Relaxed structures from a DFT study of IrF6 adsorbed on Ir(111) precovered with 5.8 NH per nm²

They can include metastable forms and reference structures, such as a clean host or a free molecule. Learned potentials proposed many of the starting structures, and made any amorphous part.

A slab (F6H6Ir97N6, net moment 1 μB), relaxed in rev-vdW-DF2 with the first 64 atoms held:
115
Lattice="10.9144 0 0 -5.4572 9.4522 0 0 0 30" pbc="T T F"
Ir 1.364 0.788 6
Ir 4.093 0.788 6
Ir 6.822 0.788 6
Ir 9.55 0.788 6
Ir 0 3.151 6
Ir 2.729 3.151 6
Ir 5.457 3.151 6
Ir 8.186 3.151 6
Ir -1.364 5.514 6
Ir 1.364 5.514 6
Ir 4.093 5.514 6
Ir 6.822 5.514 6
Ir -2.729 7.877 6
Ir 0 7.877 6
Ir 2.729 7.877 6
Ir 5.457 7.877 6
Ir 0 0 8.228
Ir 2.729 0 8.228
Ir 5.457 0 8.228
Ir 8.186 0 8.228
Ir -1.364 2.363 8.228
Ir 1.364 2.363 8.228
Ir 4.093 2.363 8.228
Ir 6.822 2.363 8.228
Ir -2.729 4.726 8.228
Ir 0 4.726 8.228
Ir 2.729 4.726 8.228
Ir 5.457 4.726 8.228
Ir -4.093 7.089 8.228
Ir -1.364 7.089 8.228
Ir 1.364 7.089 8.228
Ir 4.093 7.089 8.228
Ir 0 1.575 10.456
Ir 2.729 1.575 10.456
Ir 5.457 1.575 10.456
Ir 8.186 1.575 10.456
Ir -1.364 3.938 10.456
Ir 1.364 3.938 10.456
Ir 4.093 3.938 10.456
Ir 6.822 3.938 10.456
Ir -2.729 6.301 10.456
Ir 0 6.301 10.456
Ir 2.729 6.301 10.456
Ir 5.457 6.301 10.456
Ir -4.093 8.665 10.456
Ir -1.364 8.665 10.456
Ir 1.364 8.665 10.456
Ir 4.093 8.665 10.456
Ir 1.364 0.788 12.684
Ir 4.093 0.788 12.684
Ir 6.822 0.788 12.684
Ir 9.55 0.788 12.684
Ir 0 3.151 12.684
Ir 2.729 3.151 12.684
Ir 5.457 3.151 12.684
Ir 8.186 3.151 12.684
Ir -1.364 5.514 12.684
Ir 1.364 5.514 12.684
Ir 4.093 5.514 12.684
Ir 6.822 5.514 12.684
Ir -2.729 7.877 12.684
Ir 0 7.877 12.684
Ir 2.729 7.877 12.684
Ir 5.457 7.877 12.684
Ir 0.009 0.004 14.889
Ir 8.186 0 14.892
Ir -1.36 2.358 14.872
Ir 1.364 2.37 14.907
Ir 4.094 2.362 14.925
Ir 6.828 2.368 14.904
Ir -2.711 4.736 14.928
Ir -0.014 4.734 14.933
Ir 2.723 4.723 14.907
Ir 5.467 4.723 14.904
Ir -1.364 7.069 14.928
Ir 1.371 7.088 14.872
Ir 4.094 7.079 14.889
Ir 6.82 7.09 14.877
Ir -2.721 9.445 14.904
Ir -0.001 9.445 14.904
Ir 4.105 8.658 17.037
Ir 0.021 1.497 17.13
Ir 8.179 1.504 17.123
Ir 2.745 1.576 17.094
Ir 5.453 1.578 17.095
Ir 4.101 3.924 17.094
Ir 2.807 6.322 17.13
Ir 5.405 6.314 17.127
Ir -4.13 8.704 17.127
Ir 1.423 8.706 17.123
Ir 1.402 3.917 17.186
Ir 6.8 3.91 17.18
Ir -1.35 8.697 17.18
Ir -1.355 3.932 17.311
Ir -2.716 6.294 17.318
Ir 0.01 6.296 17.31
N 0.083 3.008 18.425
N 8.121 3.012 18.425
N 1.529 5.513 18.425
N 6.682 5.504 18.426
N -2.79 8.002 18.425
N 0.088 8.002 18.425
F 2.655 1.516 19.259
F 5.56 1.516 19.256
F 4.107 4.033 19.258
H 0.17 2.976 19.45
H 8.027 2.978 19.449
H 6.599 5.442 19.449
H 1.6 5.453 19.449
H -2.778 8.106 19.449
H 0.07 8.101 19.449
Ir 4.108 2.355 20.37
F 4.111 0.729 21.376
F 2.703 3.167 21.38
F 5.518 3.167 21.375

A slab (F6H6Ir97N6), relaxed in rev-vdW-DF2 with the first 64 atoms held:
115
Lattice="10.9144 0 0 -5.4572 9.4522 0 0 0 30" pbc="T T F"
Ir 1.364 0.788 6
Ir 4.093 0.788 6
Ir 6.822 0.788 6
Ir 9.55 0.788 6
Ir 0 3.151 6
Ir 2.729 3.151 6
Ir 5.457 3.151 6
Ir 8.186 3.151 6
Ir -1.364 5.514 6
Ir 1.364 5.514 6
Ir 4.093 5.514 6
Ir 6.822 5.514 6
Ir -2.729 7.877 6
Ir 0 7.877 6
Ir 2.729 7.877 6
Ir 5.457 7.877 6
Ir 0 0 8.228
Ir 2.729 0 8.228
Ir 5.457 0 8.228
Ir 8.186 0 8.228
Ir -1.364 2.363 8.228
Ir 1.364 2.363 8.228
Ir 4.093 2.363 8.228
Ir 6.822 2.363 8.228
Ir -2.729 4.726 8.228
Ir 0 4.726 8.228
Ir 2.729 4.726 8.228
Ir 5.457 4.726 8.228
Ir -4.093 7.089 8.228
Ir -1.364 7.089 8.228
Ir 1.364 7.089 8.228
Ir 4.093 7.089 8.228
Ir 0 1.575 10.456
Ir 2.729 1.575 10.456
Ir 5.457 1.575 10.456
Ir 8.186 1.575 10.456
Ir -1.364 3.938 10.456
Ir 1.364 3.938 10.456
Ir 4.093 3.938 10.456
Ir 6.822 3.938 10.456
Ir -2.729 6.301 10.456
Ir 0 6.301 10.456
Ir 2.729 6.301 10.456
Ir 5.457 6.301 10.456
Ir -4.093 8.665 10.456
Ir -1.364 8.665 10.456
Ir 1.364 8.665 10.456
Ir 4.093 8.665 10.456
Ir 1.364 0.788 12.684
Ir 4.093 0.788 12.684
Ir 6.822 0.788 12.684
Ir 9.55 0.788 12.684
Ir 0 3.151 12.684
Ir 2.729 3.151 12.684
Ir 5.457 3.151 12.684
Ir 8.186 3.151 12.684
Ir -1.364 5.514 12.684
Ir 1.364 5.514 12.684
Ir 4.093 5.514 12.684
Ir 6.822 5.514 12.684
Ir -2.729 7.877 12.684
Ir 0 7.877 12.684
Ir 2.729 7.877 12.684
Ir 5.457 7.877 12.684
Ir 1.372 2.37 14.91
Ir 4.091 2.374 14.88
Ir 6.812 2.355 14.896
Ir 9.544 2.35 14.879
Ir -2.716 4.718 14.892
Ir 0.004 4.741 14.899
Ir 5.462 4.737 14.895
Ir -4.078 7.083 14.881
Ir 1.366 7.089 14.871
Ir 4.083 7.079 14.889
Ir -2.724 9.441 14.915
Ir 0.016 9.443 14.891
Ir 5.454 9.45 14.912
Ir 2.734 4.725 14.963
Ir -1.361 7.092 14.972
Ir 2.732 9.449 14.969
Ir 0.005 1.568 17.102
Ir 2.741 1.569 17.104
Ir 5.463 1.591 17.093
Ir 8.137 1.603 17.103
Ir -1.368 3.924 17.097
Ir 6.829 3.933 17.08
Ir 4.157 3.966 17.107
Ir -2.722 6.231 17.102
Ir 5.479 6.289 17.094
Ir -4.082 8.654 17.107
Ir 1.405 3.841 17.262
Ir -0.037 6.278 17.256
Ir 2.773 6.264 17.257
Ir -1.447 8.671 17.264
Ir 1.386 8.706 17.258
Ir 4.164 8.739 17.264
N 4.102 0.918 18.418
N -0.106 3.071 18.415
N 1.387 5.44 18.442
N 5.583 7.805 18.419
N -0.048 7.895 18.447
N 2.795 7.909 18.442
F 7.897 2.145 19.141
F 4.747 3.904 19.144
F -3.069 5.746 19.143
H 4.159 1.018 19.44
H -0.221 3.079 19.437
H 5.638 7.702 19.441
H 1.396 5.434 19.469
H -0.063 7.892 19.474
H 2.796 7.922 19.47
Ir 6.83 3.931 19.75
F 6.024 2.51 20.741
F 8.463 3.942 20.742
F 6.003 5.339 20.742

A slab (F6H6Ir97N6, net moment 1 μB), relaxed in rev-vdW-DF2 with the first 64 atoms held:
115
Lattice="10.9144 0 0 -5.4572 9.4522 0 0 0 30" pbc="T T F"
Ir 1.364 0.788 6
Ir 4.093 0.788 6
Ir 6.822 0.788 6
Ir 9.55 0.788 6
Ir 0 3.151 6
Ir 2.729 3.151 6
Ir 5.457 3.151 6
Ir 8.186 3.151 6
Ir -1.364 5.514 6
Ir 1.364 5.514 6
Ir 4.093 5.514 6
Ir 6.822 5.514 6
Ir -2.729 7.877 6
Ir 0 7.877 6
Ir 2.729 7.877 6
Ir 5.457 7.877 6
Ir 0 0 8.228
Ir 2.729 0 8.228
Ir 5.457 0 8.228
Ir 8.186 0 8.228
Ir -1.364 2.363 8.228
Ir 1.364 2.363 8.228
Ir 4.093 2.363 8.228
Ir 6.822 2.363 8.228
Ir -2.729 4.726 8.228
Ir 0 4.726 8.228
Ir 2.729 4.726 8.228
Ir 5.457 4.726 8.228
Ir -4.093 7.089 8.228
Ir -1.364 7.089 8.228
Ir 1.364 7.089 8.228
Ir 4.093 7.089 8.228
Ir 0 1.575 10.456
Ir 2.729 1.575 10.456
Ir 5.457 1.575 10.456
Ir 8.186 1.575 10.456
Ir -1.364 3.938 10.456
Ir 1.364 3.938 10.456
Ir 4.093 3.938 10.456
Ir 6.822 3.938 10.456
Ir -2.729 6.301 10.456
Ir 0 6.301 10.456
Ir 2.729 6.301 10.456
Ir 5.457 6.301 10.456
Ir -4.093 8.665 10.456
Ir -1.364 8.665 10.456
Ir 1.364 8.665 10.456
Ir 4.093 8.665 10.456
Ir 1.364 0.788 12.684
Ir 4.093 0.788 12.684
Ir 6.822 0.788 12.684
Ir 9.55 0.788 12.684
Ir 0 3.151 12.684
Ir 2.729 3.151 12.684
Ir 5.457 3.151 12.684
Ir 8.186 3.151 12.684
Ir -1.364 5.514 12.684
Ir 1.364 5.514 12.684
Ir 4.093 5.514 12.684
Ir 6.822 5.514 12.684
Ir -2.729 7.877 12.684
Ir 0 7.877 12.684
Ir 2.729 7.877 12.684
Ir 5.457 7.877 12.684
Ir 0.001 0.007 14.9
Ir 2.729 0.003 14.908
Ir 1.367 2.366 14.902
Ir 4.098 2.363 14.923
Ir 6.821 2.366 14.914
Ir 9.551 2.353 14.871
Ir -2.714 4.721 14.903
Ir -0.012 4.73 14.925
Ir 2.725 4.723 14.911
Ir 5.465 4.73 14.925
Ir -4.086 7.09 14.875
Ir -1.363 7.07 14.925
Ir 1.369 7.093 14.873
Ir 4.097 7.082 14.912
Ir 2.731 9.449 14.885
Ir 0 9.45 14.892
Ir 0.018 1.549 17.105
Ir 2.75 1.521 17.094
Ir 8.168 1.488 17.132
Ir 5.444 1.577 17.094
Ir 4.095 3.927 17.093
Ir 2.744 6.303 17.11
Ir -1.414 8.638 17.121
Ir -4.066 8.693 17.134
Ir 1.399 8.704 17.148
Ir 4.045 8.693 17.123
Ir 1.398 3.915 17.192
Ir 6.797 3.918 17.195
Ir -2.714 6.292 17.175
Ir 5.413 6.302 17.232
Ir -1.348 3.921 17.303
Ir -0.045 6.3 17.314
N 0.081 3.02 18.441
N 8.121 3.007 18.419
N 1.476 5.521 18.433
N 6.824 5.516 18.43
N -0.006 8.018 18.411
N 5.434 7.98 18.39
F 5.532 1.507 19.256
F 2.656 1.561 19.284
F 4.085 4.031 19.253
H 8.032 2.975 19.443
H 5.44 7.987 19.416
H -0.029 8.119 19.434
H 0.168 2.99 19.466
H 1.554 5.456 19.456
H 6.785 5.46 19.456
Ir 4.115 2.378 20.39
F 4.142 0.793 21.445
F 2.734 3.216 21.416
F 5.538 3.201 21.369

A slab (F6H6Ir97N6), relaxed in rev-vdW-DF2 with the first 64 atoms held:
115
Lattice="10.9144 0 0 -5.4572 9.4522 0 0 0 30" pbc="T T F"
Ir 1.364 0.788 6
Ir 4.093 0.788 6
Ir 6.822 0.788 6
Ir 9.55 0.788 6
Ir 0 3.151 6
Ir 2.729 3.151 6
Ir 5.457 3.151 6
Ir 8.186 3.151 6
Ir -1.364 5.514 6
Ir 1.364 5.514 6
Ir 4.093 5.514 6
Ir 6.822 5.514 6
Ir -2.729 7.877 6
Ir 0 7.877 6
Ir 2.729 7.877 6
Ir 5.457 7.877 6
Ir 0 0 8.228
Ir 2.729 0 8.228
Ir 5.457 0 8.228
Ir 8.186 0 8.228
Ir -1.364 2.363 8.228
Ir 1.364 2.363 8.228
Ir 4.093 2.363 8.228
Ir 6.822 2.363 8.228
Ir -2.729 4.726 8.228
Ir 0 4.726 8.228
Ir 2.729 4.726 8.228
Ir 5.457 4.726 8.228
Ir -4.093 7.089 8.228
Ir -1.364 7.089 8.228
Ir 1.364 7.089 8.228
Ir 4.093 7.089 8.228
Ir 0 1.575 10.456
Ir 2.729 1.575 10.456
Ir 5.457 1.575 10.456
Ir 8.186 1.575 10.456
Ir -1.364 3.938 10.456
Ir 1.364 3.938 10.456
Ir 4.093 3.938 10.456
Ir 6.822 3.938 10.456
Ir -2.729 6.301 10.456
Ir 0 6.301 10.456
Ir 2.729 6.301 10.456
Ir 5.457 6.301 10.456
Ir -4.093 8.665 10.456
Ir -1.364 8.665 10.456
Ir 1.364 8.665 10.456
Ir 4.093 8.665 10.456
Ir 1.364 0.788 12.684
Ir 4.093 0.788 12.684
Ir 6.822 0.788 12.684
Ir 9.55 0.788 12.684
Ir 0 3.151 12.684
Ir 2.729 3.151 12.684
Ir 5.457 3.151 12.684
Ir 8.186 3.151 12.684
Ir -1.364 5.514 12.684
Ir 1.364 5.514 12.684
Ir 4.093 5.514 12.684
Ir 6.822 5.514 12.684
Ir -2.729 7.877 12.684
Ir 0 7.877 12.684
Ir 2.729 7.877 12.684
Ir 5.457 7.877 12.684
Ir 0.003 0.006 14.884
Ir 9.547 2.348 14.894
Ir 1.366 2.364 14.927
Ir 4.083 2.374 14.873
Ir 6.819 2.35 14.896
Ir -2.717 4.717 14.898
Ir -0.002 4.738 14.894
Ir 2.723 4.715 14.943
Ir 5.465 4.731 14.883
Ir -4.081 7.096 14.912
Ir 1.373 7.09 14.886
Ir 4.088 7.083 14.869
Ir -2.726 9.433 14.909
Ir 0.011 9.443 14.861
Ir -1.359 7.09 14.982
Ir 2.754 9.442 14.991
Ir 2.772 1.579 17.096
Ir 5.455 1.586 17.09
Ir 8.096 1.573 17.115
Ir -1.375 3.929 17.092
Ir 4.144 3.915 17.085
Ir 6.828 3.923 17.083
Ir -2.757 6.238 17.116
Ir 5.48 6.281 17.065
Ir -4.08 8.641 17.117
Ir -0.009 1.543 17.189
Ir 2.77 6.287 17.183
Ir 1.365 8.69 17.156
Ir 1.387 3.858 17.264
Ir -0.04 6.301 17.274
Ir -1.418 8.657 17.306
Ir 4.052 8.661 17.306
N 4.113 0.914 18.434
N -0.116 3.124 18.429
N 1.417 5.482 18.431
N 4.185 6.967 18.433
N -5.371 9.425 18.442
N 0.049 7.925 18.462
F 4.694 3.932 19.12
F 7.875 2.148 19.151
F -3.092 5.719 19.159
H 4.197 1.042 19.452
H -0.222 3.139 19.453
H 1.46 5.481 19.457
H 4.279 6.845 19.452
H 0.042 7.922 19.489
H -5.364 9.434 19.469
Ir 6.783 3.926 19.751
F 5.946 2.497 20.71
F 5.933 5.332 20.731
F 8.392 3.924 20.777

A slab (F6H6Ir97N6, net moment 1 μB), relaxed in rev-vdW-DF2 with the first 64 atoms held:
115
Lattice="10.9144 0 0 -5.4572 9.4522 0 0 0 30" pbc="T T F"
Ir 1.364 0.788 6
Ir 4.093 0.788 6
Ir 6.822 0.788 6
Ir 9.55 0.788 6
Ir 0 3.151 6
Ir 2.729 3.151 6
Ir 5.457 3.151 6
Ir 8.186 3.151 6
Ir -1.364 5.514 6
Ir 1.364 5.514 6
Ir 4.093 5.514 6
Ir 6.822 5.514 6
Ir -2.729 7.877 6
Ir 0 7.877 6
Ir 2.729 7.877 6
Ir 5.457 7.877 6
Ir 0 0 8.228
Ir 2.729 0 8.228
Ir 5.457 0 8.228
Ir 8.186 0 8.228
Ir -1.364 2.363 8.228
Ir 1.364 2.363 8.228
Ir 4.093 2.363 8.228
Ir 6.822 2.363 8.228
Ir -2.729 4.726 8.228
Ir 0 4.726 8.228
Ir 2.729 4.726 8.228
Ir 5.457 4.726 8.228
Ir -4.093 7.089 8.228
Ir -1.364 7.089 8.228
Ir 1.364 7.089 8.228
Ir 4.093 7.089 8.228
Ir 0 1.575 10.456
Ir 2.729 1.575 10.456
Ir 5.457 1.575 10.456
Ir 8.186 1.575 10.456
Ir -1.364 3.938 10.456
Ir 1.364 3.938 10.456
Ir 4.093 3.938 10.456
Ir 6.822 3.938 10.456
Ir -2.729 6.301 10.456
Ir 0 6.301 10.456
Ir 2.729 6.301 10.456
Ir 5.457 6.301 10.456
Ir -4.093 8.665 10.456
Ir -1.364 8.665 10.456
Ir 1.364 8.665 10.456
Ir 4.093 8.665 10.456
Ir 1.364 0.788 12.684
Ir 4.093 0.788 12.684
Ir 6.822 0.788 12.684
Ir 9.55 0.788 12.684
Ir 0 3.151 12.684
Ir 2.729 3.151 12.684
Ir 5.457 3.151 12.684
Ir 8.186 3.151 12.684
Ir -1.364 5.514 12.684
Ir 1.364 5.514 12.684
Ir 4.093 5.514 12.684
Ir 6.822 5.514 12.684
Ir -2.729 7.877 12.684
Ir 0 7.877 12.684
Ir 2.729 7.877 12.684
Ir 5.457 7.877 12.684
Ir -4.089 7.087 14.847
Ir 8.182 0.002 14.887
Ir 1.367 2.362 14.9
Ir 4.097 2.361 14.917
Ir 6.827 2.363 14.894
Ir 9.549 2.356 14.892
Ir -2.706 4.731 14.91
Ir -0.004 4.729 14.926
Ir 2.731 4.724 14.9
Ir 5.468 4.731 14.922
Ir -1.357 7.067 14.91
Ir 1.37 7.093 14.892
Ir 4.096 7.097 14.916
Ir -2.728 9.441 14.922
Ir 0.003 9.447 14.894
Ir 5.452 9.445 14.916
Ir 0.062 1.529 17.121
Ir 2.757 1.53 17.099
Ir 5.425 1.594 17.089
Ir 4.147 3.936 17.099
Ir 6.83 3.926 17.096
Ir -2.745 6.311 17.13
Ir 2.8 6.271 17.121
Ir 5.441 6.296 17.134
Ir -4.097 8.681 17.134
Ir -1.35 8.663 17.096
Ir 4.078 8.673 17.096
Ir 8.174 1.557 17.229
Ir 1.414 3.91 17.194
Ir 1.374 8.684 17.229
Ir -1.372 3.965 17.307
Ir -0.027 6.295 17.307
N 0.071 3.033 18.424
N 1.501 5.512 18.424
N 6.812 7.095 18.393
N 8.074 3.164 18.462
N -0.067 7.967 18.462
N 2.793 9.415 18.466
F 2.686 1.535 19.279
F 5.579 1.505 19.254
F 4.105 3.994 19.28
H 0.156 3.008 19.449
H 1.566 5.449 19.449
H 6.797 7.103 19.419
H 7.97 3.155 19.485
H -0.112 8.062 19.485
H 2.78 9.423 19.493
Ir 4.144 2.333 20.4
F 4.18 0.717 21.415
F 2.753 3.135 21.441
F 5.56 3.109 21.416

A slab (F6H6Ir97N6, net moment 1.7 μB), relaxed in rev-vdW-DF2 with the first 64 atoms held:
115
Lattice="10.9144 0 0 -5.4572 9.4522 0 0 0 30" pbc="T T F"
Ir 1.364 0.788 6
Ir 4.093 0.788 6
Ir 6.822 0.788 6
Ir 9.55 0.788 6
Ir 0 3.151 6
Ir 2.729 3.151 6
Ir 5.457 3.151 6
Ir 8.186 3.151 6
Ir -1.364 5.514 6
Ir 1.364 5.514 6
Ir 4.093 5.514 6
Ir 6.822 5.514 6
Ir -2.729 7.877 6
Ir 0 7.877 6
Ir 2.729 7.877 6
Ir 5.457 7.877 6
Ir 0 0 8.228
Ir 2.729 0 8.228
Ir 5.457 0 8.228
Ir 8.186 0 8.228
Ir -1.364 2.363 8.228
Ir 1.364 2.363 8.228
Ir 4.093 2.363 8.228
Ir 6.822 2.363 8.228
Ir -2.729 4.726 8.228
Ir 0 4.726 8.228
Ir 2.729 4.726 8.228
Ir 5.457 4.726 8.228
Ir -4.093 7.089 8.228
Ir -1.364 7.089 8.228
Ir 1.364 7.089 8.228
Ir 4.093 7.089 8.228
Ir 0 1.575 10.456
Ir 2.729 1.575 10.456
Ir 5.457 1.575 10.456
Ir 8.186 1.575 10.456
Ir -1.364 3.938 10.456
Ir 1.364 3.938 10.456
Ir 4.093 3.938 10.456
Ir 6.822 3.938 10.456
Ir -2.729 6.301 10.456
Ir 0 6.301 10.456
Ir 2.729 6.301 10.456
Ir 5.457 6.301 10.456
Ir -4.093 8.665 10.456
Ir -1.364 8.665 10.456
Ir 1.364 8.665 10.456
Ir 4.093 8.665 10.456
Ir 1.364 0.788 12.684
Ir 4.093 0.788 12.684
Ir 6.822 0.788 12.684
Ir 9.55 0.788 12.684
Ir 0 3.151 12.684
Ir 2.729 3.151 12.684
Ir 5.457 3.151 12.684
Ir 8.186 3.151 12.684
Ir -1.364 5.514 12.684
Ir 1.364 5.514 12.684
Ir 4.093 5.514 12.684
Ir 6.822 5.514 12.684
Ir -2.729 7.877 12.684
Ir 0 7.877 12.684
Ir 2.729 7.877 12.684
Ir 5.457 7.877 12.684
Ir 2.736 0.005 14.885
Ir 8.188 0.011 14.909
Ir 1.373 2.37 14.907
Ir 4.097 2.361 14.905
Ir 6.816 2.363 14.884
Ir 9.555 2.352 14.915
Ir -2.728 4.729 14.896
Ir -0.001 4.721 14.894
Ir 2.735 4.715 14.884
Ir 5.466 4.716 14.903
Ir -4.093 7.094 14.92
Ir -1.358 7.089 14.892
Ir 1.375 7.085 14.908
Ir 4.09 7.081 14.91
Ir -5.452 9.449 14.905
Ir -0.006 9.449 14.9
Ir 0.037 1.572 17.128
Ir -1.367 3.931 17.097
Ir 1.342 3.942 17.143
Ir 6.856 3.956 17.146
Ir -2.718 6.313 17.113
Ir 0.03 6.289 17.107
Ir 5.453 6.274 17.113
Ir -1.352 8.63 17.14
Ir 1.36 8.678 17.103
Ir 4.097 8.658 17.09
Ir 2.764 1.646 17.164
Ir 5.392 1.554 17.172
Ir 4.158 3.871 17.171
Ir 8.254 1.54 17.325
Ir 2.736 6.355 17.296
Ir -4.144 8.624 17.3
N 6.743 0.733 18.424
N 1.395 0.863 18.428
N 8.225 3.242 18.437
N 1.304 5.477 18.429
N 4.166 5.455 18.428
N -2.668 7.825 18.426
H 6.678 0.618 19.444
H 1.399 0.884 19.455
H 8.287 3.369 19.456
H 1.233 5.498 19.48
H 4.179 5.455 19.454
H -2.605 7.792 19.477
F -1.364 5.511 19.895
F 0.035 7.877 19.878
F -2.335 7.696 21.147
F 1.01 5.707 21.15
Ir -0.662 6.702 21.241
F 0.033 7.879 22.54
F -1.351 5.543 22.558

A slab (H6Ir96N6), relaxed in rev-vdW-DF2 with the first 64 atoms held:
108
Lattice="10.9144 0 0 -5.4572 9.4522 0 0 0 30" pbc="T T F"
Ir 1.364 0.788 6
Ir 4.093 0.788 6
Ir 6.822 0.788 6
Ir 9.55 0.788 6
Ir 0 3.151 6
Ir 2.729 3.151 6
Ir 5.457 3.151 6
Ir 8.186 3.151 6
Ir -1.364 5.514 6
Ir 1.364 5.514 6
Ir 4.093 5.514 6
Ir 6.822 5.514 6
Ir -2.729 7.877 6
Ir 0 7.877 6
Ir 2.729 7.877 6
Ir 5.457 7.877 6
Ir 0 0 8.228
Ir 2.729 0 8.228
Ir 5.457 0 8.228
Ir 8.186 0 8.228
Ir -1.364 2.363 8.228
Ir 1.364 2.363 8.228
Ir 4.093 2.363 8.228
Ir 6.822 2.363 8.228
Ir -2.729 4.726 8.228
Ir 0 4.726 8.228
Ir 2.729 4.726 8.228
Ir 5.457 4.726 8.228
Ir -4.093 7.089 8.228
Ir -1.364 7.089 8.228
Ir 1.364 7.089 8.228
Ir 4.093 7.089 8.228
Ir 0 1.575 10.456
Ir 2.729 1.575 10.456
Ir 5.457 1.575 10.456
Ir 8.186 1.575 10.456
Ir -1.364 3.938 10.456
Ir 1.364 3.938 10.456
Ir 4.093 3.938 10.456
Ir 6.822 3.938 10.456
Ir -2.729 6.301 10.456
Ir 0 6.301 10.456
Ir 2.729 6.301 10.456
Ir 5.457 6.301 10.456
Ir -4.093 8.665 10.456
Ir -1.364 8.665 10.456
Ir 1.364 8.665 10.456
Ir 4.093 8.665 10.456
Ir 1.364 0.788 12.684
Ir 4.093 0.788 12.684
Ir 6.822 0.788 12.684
Ir 9.55 0.788 12.684
Ir 0 3.151 12.684
Ir 2.729 3.151 12.684
Ir 5.457 3.151 12.684
Ir 8.186 3.151 12.684
Ir -1.364 5.514 12.684
Ir 1.364 5.514 12.684
Ir 4.093 5.514 12.684
Ir 6.822 5.514 12.684
Ir -2.729 7.877 12.684
Ir 0 7.877 12.684
Ir 2.729 7.877 12.684
Ir 5.457 7.877 12.684
Ir 0.011 0.005 14.898
Ir 8.185 0 14.902
Ir -1.36 2.361 14.879
Ir 1.356 2.374 14.902
Ir 4.094 2.363 14.871
Ir 6.834 2.373 14.899
Ir -2.712 4.735 14.934
Ir -0.012 4.733 14.936
Ir 2.715 4.728 14.902
Ir 5.476 4.729 14.901
Ir -1.364 7.07 14.934
Ir 1.368 7.086 14.879
Ir 4.095 7.077 14.898
Ir 6.819 7.09 14.884
Ir -2.722 9.435 14.901
Ir -0.002 9.437 14.9
Ir 4.104 8.658 17.045
Ir 0.033 1.496 17.14
Ir 8.169 1.502 17.131
Ir 2.775 1.594 17.068
Ir 5.423 1.595 17.067
Ir 4.1 3.889 17.068
Ir 2.814 6.312 17.14
Ir 5.398 6.306 17.139
Ir -4.127 8.713 17.139
Ir 1.42 8.716 17.131
Ir 1.437 3.896 17.225
Ir 6.761 3.889 17.22
Ir -1.352 8.741 17.22
Ir -1.357 3.941 17.276
Ir -2.712 6.292 17.277
Ir 0.002 6.294 17.276
N 0.059 3.023 18.421
N 8.141 3.024 18.421
N 1.505 5.527 18.421
N 6.706 5.518 18.422
N -2.79 7.975 18.422
N 0.087 7.979 18.421
H 0.079 3.008 19.445
H 8.118 3.008 19.445
H 1.527 5.516 19.445
H 6.675 5.51 19.447
H -2.799 8.005 19.446
H 0.09 8.007 19.445
